Relaxed structures: Ce2GeCl2

Hydrostatic pressure was applied to Ce2GeCl2. The atoms and the lattice relaxed at each pressure.

Ce2GeCl2 (P-3m1), spin-polarized, relaxed in r2SCAN+D3(BJ) (GPAW):
{"group": "P-3m1", "cell": {"a": 4.223, "c": 9.064}, "sites": [["Ce", "2d", "1/3", "2/3", 0.8153], ["Cl", "2d", "1/3", "2/3", 0.3563], ["Ge", "1a", 0, 0, 0]]}

Ce2GeCl2 (P-3m1), at 2 GPa, spin-polarized, relaxed in rev-vdW-DF2 (VASP):
{"group": "P-3m1", "cell": {"a": 4.196, "c": 8.6}, "sites": [["Ce", "2d", "1/3", "2/3", 0.8061], ["Cl", "2d", "1/3", "2/3", 0.3678], ["Ge", "1a", 0, 0, 0]]}

Ce2GeCl2 (P-3m1), at 2 GPa, spin-polarized, relaxed in r2SCAN+D3(BJ) (GPAW):
{"group": "P-3m1", "cell": {"a": 4.2, "c": 8.631}, "sites": [["Ce", "2d", "1/3", "2/3", 0.8082], ["Cl", "2d", "1/3", "2/3", 0.3669], ["Ge", "1a", 0, 0, 0]]}

Ce2GeCl2 (P-3m1), at 4 GPa, spin-polarized, relaxed in rev-vdW-DF2 (VASP):
{"group": "P-3m1", "cell": {"a": 4.205, "c": 8.187}, "sites": [["Ce", "2d", "1/3", "2/3", 0.7997], ["Cl", "2d", "1/3", "2/3", 0.375], ["Ge", "1a", 0, 0, 0]]}

Ce2GeCl2 (P-3m1), at 4 GPa, spin-polarized, relaxed in r2SCAN+D3(BJ) (GPAW):
{"group": "P-3m1", "cell": {"a": 4.198, "c": 8.267}, "sites": [["Ce", "2d", "1/3", "2/3", 0.8025], ["Cl", "2d", "1/3", "2/3", 0.3736], ["Ge", "1a", 0, 0, 0]]}

Ce2GeCl2 (P-3m1), at 6 GPa, spin-polarized, relaxed in rev-vdW-DF2 (VASP):
{"group": "P-3m1", "cell": {"a": 4.206, "c": 7.906}, "sites": [["Ce", "2d", "1/3", "2/3", 0.7956], ["Cl", "2d", "1/3", "2/3", 0.3791], ["Ge", "1a", 0, 0, 0]]}

Ce2GeCl2 (P-3m1), at 6 GPa, spin-polarized, relaxed in r2SCAN+D3(BJ) (GPAW):
{"group": "P-3m1", "cell": {"a": 4.202, "c": 7.967}, "sites": [["Ce", "2d", "1/3", "2/3", 0.798], ["Cl", "2d", "1/3", "2/3", 0.378], ["Ge", "1a", 0, 0, 0]]}

Ce2GeCl2 (P-3m1), at 8 GPa, spin-polarized, relaxed in rev-vdW-DF2 (VASP):
{"group": "P-3m1", "cell": {"a": 4.188, "c": 7.76}, "sites": [["Ce", "2d", "1/3", "2/3", 0.7938], ["Cl", "2d", "1/3", "2/3", 0.3812], ["Ge", "1a", 0, 0, 0]]}

Ce2GeCl2 (P-3m1), at 8 GPa, spin-polarized, relaxed in r2SCAN+D3(BJ) (GPAW):
{"group": "P-3m1", "cell": {"a": 4.191, "c": 7.791}, "sites": [["Ce", "2d", "1/3", "2/3", 0.7955], ["Cl", "2d", "1/3", "2/3", 0.3803], ["Ge", "1a", 0, 0, 0]]}
